Relaxed crystal structures

Bi2O2ICl (P4mm), relaxed in r2SCAN+rVV10:
{"group": "P4mm", "cell": {"a": 3.934, "c": 8.357}, "sites": [["O", "2c", 0.5, 0, 0], ["Bi", "1a", 0, 0, 0.1479], ["I", "1b", 0.5, 0.5, 0.3703], ["Cl", "1a", 0, 0, 0.6933], ["Bi", "1b", 0.5, 0.5, 0.8516]]}

BiSI (P4/nmm), relaxed in r2SCAN+rVV10:
{"group": "P4/nmm", "origin": 2, "cell": {"a": 4.011, "c": 12.184}, "sites": [["Bi", "2c", 0.25, 0.25, 0.1482], ["S", "2c", 0.25, 0.25, 0.8852], ["I", "2c", 0.25, 0.25, 0.3784]]}

Bi3SBr3 (P21/m), relaxed in r2SCAN+rVV10:
{"group": "P2_1/m", "cell": {"a": 17.471, "b": 4.18, "c": 6.664, "beta": 102.28}, "sites": [["Bi", "2e", 0.0468, 0.25, 0.1334], ["Bi", "2e", 0.1741, 0.25, 0.8827], ["Bi", "2e", 0.4068, 0.75, 0.9401], ["S", "2e", 0.4663, 0.25, 0.2012], ["Br", "2e", 0.2498, 0.75, 0.1651], ["Br", "2e", 0.1113, 0.75, 0.59], ["Br", "2e", 0.3401, 0.25, 0.6315]]}

BiBr (Cmcm), relaxed in r2SCAN:
{"group": "Cmcm", "cell": {"a": 5.667, "b": 11.797, "c": 4.386}, "sites": [["Bi", "4c", 0, 0.0914, 0.25], ["Br", "4c", 0.5, 0.1431, 0.25]]}

Bi3SI3 (P21/m), relaxed in r2SCAN+rVV10:
{"group": "P2_1/m", "cell": {"a": 17.925, "b": 4.287, "c": 7.158, "beta": 100.36}, "sites": [["Bi", "2e", 0.0456, 0.25, 0.1162], ["Bi", "2e", 0.1702, 0.25, 0.8721], ["Bi", "2e", 0.4106, 0.75, 0.9405], ["S", "2e", 0.4609, 0.25, 0.1786], ["I", "2e", 0.2503, 0.75, 0.1584], ["I", "2e", 0.1065, 0.75, 0.5737], ["I", "2e", 0.3426, 0.25, 0.6268]]}

Bi3SIBr2 (C2/m), relaxed in r2SCAN+rVV10:
{"group": "C2/m", "cell": {"a": 14.119, "b": 4.171, "c": 16.356, "beta": 94.5}, "sites": [["Bi", "4i", 0.3253, 0, 0.993], ["Bi", "4i", 0.3769, 0, 0.1777], ["Bi", "4i", 0.1356, 0, 0.5122], ["S", "4i", 0.2686, 0, 0.4114], ["Br", "4i", 0.0134, 0, 0.1438], ["Br", "4i", 0.7469, 0, 0.2222], ["I", "4i", 0.5357, 0, 0.3793]]}

Bi3SICl2 (C2/m), relaxed in r2SCAN+rVV10:
{"group": "C2/m", "cell": {"a": 14.072, "b": 4.117, "c": 15.851, "beta": 91.32}, "sites": [["Bi", "4i", 0.326, 0, 0.9891], ["Bi", "4i", 0.3732, 0, 0.1778], ["Bi", "4i", 0.1338, 0, 0.5122], ["S", "4i", 0.274, 0, 0.4082], ["Cl", "4i", -0.0002, 0, 0.142], ["Cl", "4i", 0.7507, 0, 0.2189], ["I", "4i", 0.5416, 0, 0.3747]]}

Bi3SBr3 (C2/m), relaxed in r2SCAN+rVV10:
{"group": "C2/m", "cell": {"a": 13.919, "b": 4.132, "c": 15.911, "beta": 101.25}, "sites": [["Bi", "4i", 0.1714, 0, 0.9935], ["Bi", "4i", 0.1759, 0, 0.1858], ["Bi", "4i", 0.1363, 0, 0.5202], ["S", "4i", 0.2493, 0, 0.408], ["Br", "4i", 0.5278, 0, 0.1435], ["Br", "4i", 0.8258, 0, 0.2364], ["Br", "4i", 0.529, 0, 0.3921]]}

BiOAt (P4/nmm), relaxed in r2SCAN+rVV10:
{"group": "P4/nmm", "origin": 2, "cell": {"a": 4.024, "c": 9.531}, "sites": [["Bi", "2c", 0.25, 0.25, 0.1265], ["O", "2a", 0.75, 0.25, 0], ["At", "2c", 0.25, 0.25, 0.6687]]}

BiOAt (R-3m), relaxed in r2SCAN+rVV10:
{"group": "R-3m", "cell": {"a": 4.079, "c": 32.954}, "sites": [["Bi", "6c", 0, 0, 0.3776], ["O", "6c", 0, 0, 0.3082], ["At", "6c", 0, 0, 0.1141]]}

BiOAt (Pnma), relaxed in r2SCAN+rVV10:
{"group": "Pnma", "cell": {"a": 7.558, "b": 4.126, "c": 10.473}, "sites": [["Bi", "4c", 0.1673, 0.25, 0.0649], ["O", "4c", 0.893, 0.25, 0.0158], ["At", "4c", 0.0583, 0.75, 0.3278]]}
